Relaxed surfaces of MgPo (F-43m)

Miller indices refer to the conventional cell with roughly a = 6.6 Å. A slab's termination, or an adsorbate's site, needn't be the most stable one. Unless it was free, the lattice is the bulk crystal's, which may come from another functional.

A (100) slab (10 Mg and 10 Po atoms), relaxed in r2SCAN+rVV10:
20
Lattice="6.6175 0 0 0 6.6175 0 0 0 30.8639" pbc="T T F"
Po 1.812 1.799 8.759
Po 4.805 4.818 8.759
Mg 0 0 9.751
Mg 0 3.309 10.344
Mg 3.309 0 10.375
Po 5.041 1.597 12.116
Po 1.577 5.021 12.116
Mg 3.309 3.309 13.667
Mg 0 0 13.884
Po 1.741 1.654 15.432
Po 4.876 4.963 15.432
Mg 0 3.309 16.98
Mg 3.309 0 17.197
Po 5.041 1.712 18.748
Po 1.577 4.906 18.748
Mg 0 0 20.519
Mg 3.309 3.309 20.489
Mg 0 3.309 21.113
Po 1.812 1.51 22.105
Po 4.805 5.108 22.105

A (110) slab (10 Mg and 10 Po atoms), relaxed in r2SCAN+rVV10 with the first 4 atoms held:
20
Lattice="4.6793 0 0 0 6.6175 0 0 0 35.3769" pbc="T T F"
Mg 0 0 16.519
Po 2.34 1.654 16.519
Mg 2.34 3.309 18.858
Po 0 4.963 18.858
Po 2.34 1.811 6.903
Mg 0 0.487 7.735
Mg 2.34 3.26 9.35
Po 0 4.927 9.538
Po 2.34 1.657 11.778
Mg 0 6.6 11.878
Mg 2.34 3.279 14.148
Po 0 4.939 14.199
Po 2.34 1.63 21.178
Mg 0 6.588 21.229
Mg 2.34 3.292 23.499
Po 0 4.966 23.599
Po 2.34 1.618 25.839
Mg 0 6.569 26.027
Mg 2.34 3.796 27.641
Po 0 5.12 28.474
